Relaxed point defects in InNCa (P63mc)

Each is one defect in a periodic cell, named by the atoms that it adds and removes. Nearby atoms may have rearranged, and its site needn't be the most stable one. Unless it was free, the lattice is the bulk crystal's, which may come from another functional.

One N vacancy (Ca24In24N23), relaxed in r2SCAN:
71
Lattice="0 0 10.578 10.4487 6.0326 0 -10.4487 6.0326 0" pbc="T T T"
In -5.221 3.02 0.112
In -1.795 3.047 0.134
In 1.795 3.047 0.134
In 5.221 3.02 0.112
In -6.972 6.036 0.108
In -3.484 6.028 0.112
In 0 6.026 0.108
In 3.484 6.028 0.112
In 6.972 6.036 0.108
In -1.737 9.05 0.112
In 1.737 9.05 0.112
In 0 12.003 0.134
Ca 0 2.011 2.827
Ca -8.702 5.024 2.879
Ca -5.214 5.021 2.864
Ca -1.742 5.033 2.879
Ca 1.742 5.033 2.879
Ca 5.214 5.021 2.864
Ca 8.702 5.024 2.879
Ca -6.96 8.041 2.879
Ca -3.483 8.043 2.873
Ca 3.483 8.043 2.873
Ca 6.96 8.041 2.879
Ca 0 8.055 2.864
N -1.738 1.008 4.132
N 1.738 1.008 4.132
N -6.958 4.022 4.135
N -3.48 4.02 4.141
N 0 4.017 4.132
N 3.48 4.02 4.141
N 6.958 4.022 4.135
N -5.22 7.031 4.135
N -1.738 7.045 4.135
N 1.738 7.045 4.135
N 5.22 7.031 4.135
N 0 10.058 4.141
In 0 0.012 5.391
In -5.221 3.014 5.403
In -1.731 3.01 5.391
In 1.731 3.01 5.391
In 5.221 3.014 5.403
In -6.948 6.022 5.391
In -3.479 6.031 5.403
In 3.479 6.031 5.403
In 6.948 6.022 5.391
In 0 6.053 5.391
In -1.742 9.053 5.403
In 1.742 9.053 5.403
Ca -3.479 4.019 8.144
Ca 3.479 4.019 8.144
Ca 0 4.133 8.087
Ca -8.611 6.982 8.087
Ca 8.611 6.982 8.087
Ca 0 10.059 8.144
Ca -5.203 7.03 8.155
Ca 5.203 7.03 8.155
Ca -1.745 7.06 8.155
Ca 1.745 7.06 8.155
Ca -3.5 10.04 8.155
Ca 3.5 10.04 8.155
N -8.7 5.03 9.395
N -5.22 5.025 9.42
N -1.735 5.032 9.395
N 1.735 5.032 9.395
N 5.22 5.025 9.42
N 8.7 5.03 9.395
N -6.964 8.036 9.395
N -3.483 8.043 9.422
N 0 8.049 9.42
N 3.483 8.043 9.422
N 6.964 8.036 9.395
